Relaxed structures: P4/nmm PbClF(001) on Cmc21 Ag5SbS4(010)

4 cells of PbClF(001) on 1 of Ag5SbS4(010), with [010] along [100]; the film is strained by +5.0% and −4.8% in the plane and +0.2% along its normal. The learned potential PET-MAD placed the film on the substrate, for up to three pairs of terminations. DFT then relaxed up to 6 Å on each side of the interface, with the rest of the substrate held and the rest of the film rigid, and the same atoms of each slab alone.

The interface (40 Ag, 24 Cl, 24 F, 24 Pb, 32 S and 8 Sb atoms), relaxed in r2SCAN+rVV10:
152
Lattice="7.7867 0 0 0 8.5809 0 0 0 60.48" pbc="T T F"
S 1.813 5.192 7.299
S 5.956 5.189 7.312
Sb 7.779 3.807 8.045
Ag 3.875 4.402 8.507
Ag 1.422 7.134 8.744
Ag 6.361 7.132 8.748
S 7.785 0.291 9.949
Ag 2.388 1.204 9.884
Ag 5.392 1.193 9.883
S 3.89 7.453 9.892
S 7.784 4.599 10.45
S 3.894 3.061 10.588
Ag 2.436 5.645 10.989
Ag 5.348 5.655 10.996
Ag 6.367 3.009 11.849
Ag 1.413 3.012 11.857
Sb 7.786 7.984 12.334
Ag 3.892 8.3 12.251
S 1.805 0.867 13.134
S 5.982 0.867 13.134
S 2.088 5.157 13.529
S 5.699 5.157 13.529
Sb 3.893 3.683 14.301
Ag 0 4.242 14.628
Ag 2.474 7.235 14.889
Ag 5.313 7.235 14.889
Ag 1.484 1.396 15.648
Ag 6.303 1.396 15.648
S 0 7.349 16.02
S 3.893 0.312 16.222
S 3.893 4.603 16.601
S 0 3.059 16.803
Ag 1.484 5.687 17.175
Ag 6.303 5.687 17.175
Ag 2.474 2.945 17.934
Ag 5.313 2.945 17.934
Ag 0 8.533 18.194
Sb 3.893 7.973 18.521
S 2.088 0.867 19.294
S 5.699 0.867 19.294
S 1.805 5.157 19.689
S 5.982 5.157 19.689
Sb 0 3.683 20.461
Ag 3.893 4.242 20.788
Ag 1.42 7.235 21.048
Ag 6.367 7.235 21.048
Ag 2.409 1.396 21.807
Ag 5.377 1.396 21.807
S 3.893 7.349 22.179
S 0 0.312 22.381
S 0 4.603 22.76
S 3.893 3.059 22.962
Ag 2.409 5.687 23.335
Ag 5.377 5.687 23.335
Ag 1.42 2.945 24.093
Ag 6.367 2.945 24.093
Ag 3.893 8.533 24.354
Sb 0 7.973 24.681
S 1.805 0.867 25.453
S 5.982 0.867 25.453
S 2.088 5.157 25.848
S 5.699 5.157 25.848
Sb 3.893 3.697 26.649
Ag 0 4.001 26.758
Ag 2.482 7.3 27.123
Ag 5.295 7.301 27.119
Ag 1.447 1.389 28.032
Ag 6.335 1.383 28.037
S 7.783 7.32 28.301
S 3.89 0.384 28.447
S 3.891 4.593 29.033
S 7.783 3.193 29.14
Ag 1.503 5.513 29.138
Ag 6.275 5.516 29.137
Ag 2.476 2.9 30.313
Ag 5.296 2.899 30.313
Ag 7.784 8.554 30.428
Sb 3.891 7.962 30.767
S 2.065 0.798 31.513
S 5.716 0.799 31.512
Cl 7.785 2.957 33.484
Cl 3.889 3.155 33.48
Cl 7.784 7.167 33.547
Cl 3.891 7.13 33.666
Pb 1.922 0.793 34.582
Pb 5.858 0.794 34.582
Pb 1.927 5.043 34.714
Pb 5.852 5.042 34.713
F 3.89 0.807 36.104
F 7.783 0.791 36.111
F 1.942 2.952 36.102
F 5.84 2.952 36.103
F 1.934 7.206 36.118
F 5.843 7.205 36.118
F 3.89 5.069 36.168
F 7.783 5.052 36.198
Pb 3.89 2.904 37.617
Pb 7.784 2.915 37.639
Pb 3.889 7.233 37.598
Pb 7.783 7.23 37.617
Cl 1.943 0.783 38.651
Cl 5.837 0.783 38.651
Cl 1.943 5.073 38.651
Cl 5.837 5.073 38.651
Cl 3.886 2.928 40.8
Cl 7.779 2.928 40.8
Cl 3.886 7.219 40.8
Cl 7.779 7.219 40.8
Pb 1.941 0.784 41.841
Pb 5.834 0.784 41.841
Pb 1.941 5.074 41.841
Pb 5.834 5.074 41.841
F 3.889 0.781 43.35
F 7.783 0.781 43.35
F 1.94 2.928 43.316
F 5.833 2.928 43.316
F 3.889 5.072 43.35
F 7.783 5.072 43.35
F 1.94 7.218 43.316
F 5.833 7.218 43.316
Pb 3.888 2.93 44.823
Pb 7.782 2.93 44.823
Pb 3.888 7.22 44.823
Pb 7.782 7.22 44.823
Cl 1.943 0.783 45.863
Cl 5.837 0.783 45.863
Cl 1.943 5.073 45.863
Cl 5.837 5.073 45.863
Cl 3.886 2.928 48.011
Cl 7.779 2.928 48.011
Cl 3.886 7.219 48.011
Cl 7.779 7.219 48.011
Pb 1.94 0.785 49.065
Pb 5.834 0.785 49.065
Pb 1.94 5.075 49.065
Pb 5.834 5.075 49.065
F 1.941 2.93 50.545
F 5.834 2.93 50.545
F 1.941 7.221 50.545
F 5.834 7.221 50.545
F 3.888 0.792 50.574
F 7.781 0.792 50.574
F 3.888 5.083 50.574
F 7.781 5.083 50.574
Pb 3.883 2.901 52.064
Pb 7.776 2.901 52.064
Pb 3.883 7.192 52.064
Pb 7.776 7.192 52.064
Cl 1.941 0.799 53.14
Cl 5.834 0.799 53.14
Cl 1.941 5.089 53.14
Cl 5.834 5.089 53.14

The strained slab of P4/nmm PbClF(001) alone (24 Cl, 24 F and 24 Pb atoms), relaxed in r2SCAN+rVV10:
72
Lattice="7.7867 0 0 0 8.5809 0 0 0 33.6" pbc="T T F"
Cl 3.888 2.952 7.024
Cl 7.781 2.952 7.025
Cl 3.888 7.242 7.025
Cl 7.781 7.242 7.025
Pb 1.94 0.668 8.103
Pb 5.833 0.669 8.102
Pb 1.94 4.959 8.103
Pb 5.833 4.959 8.102
F 3.888 0.754 9.605
F 7.781 0.755 9.604
F 1.941 2.934 9.581
F 5.833 2.934 9.58
F 3.888 5.045 9.605
F 7.781 5.046 9.604
F 1.941 7.224 9.581
F 5.834 7.225 9.58
Pb 3.888 2.895 11.082
Pb 7.78 2.895 11.081
Pb 3.888 7.186 11.082
Pb 7.781 7.186 11.081
Cl 1.941 0.76 12.129
Cl 5.835 0.76 12.129
Cl 1.941 5.05 12.129
Cl 5.835 5.05 12.129
Cl 3.884 2.905 14.277
Cl 7.777 2.905 14.277
Cl 3.884 7.195 14.277
Cl 7.777 7.195 14.277
Pb 1.939 0.76 15.318
Pb 5.832 0.76 15.318
Pb 1.939 5.051 15.318
Pb 5.832 5.051 15.318
F 3.887 0.758 16.827
F 7.781 0.758 16.827
F 1.938 2.904 16.793
F 5.832 2.904 16.793
F 3.887 5.048 16.827
F 7.781 5.048 16.827
F 1.938 7.195 16.793
F 5.832 7.195 16.793
Pb 3.886 2.906 18.3
Pb 7.78 2.906 18.3
Pb 3.886 7.197 18.3
Pb 7.78 7.197 18.3
Cl 1.941 0.76 19.34
Cl 5.835 0.76 19.34
Cl 1.941 5.05 19.34
Cl 5.835 5.05 19.34
Cl 3.884 2.905 21.489
Cl 7.777 2.905 21.489
Cl 3.884 7.195 21.489
Cl 7.777 7.195 21.489
Pb 1.938 0.761 22.543
Pb 5.832 0.761 22.543
Pb 1.938 5.052 22.543
Pb 5.832 5.052 22.543
F 1.939 2.907 24.022
F 5.832 2.907 24.022
F 1.939 7.197 24.022
F 5.832 7.197 24.022
F 3.886 0.769 24.052
F 7.779 0.769 24.052
F 3.886 5.059 24.052
F 7.779 5.059 24.052
Pb 3.881 2.878 25.541
Pb 7.774 2.878 25.541
Pb 3.881 7.168 25.541
Pb 7.774 7.168 25.541
Cl 1.939 0.776 26.617
Cl 5.832 0.776 26.617
Cl 1.939 5.066 26.617
Cl 5.832 5.066 26.617
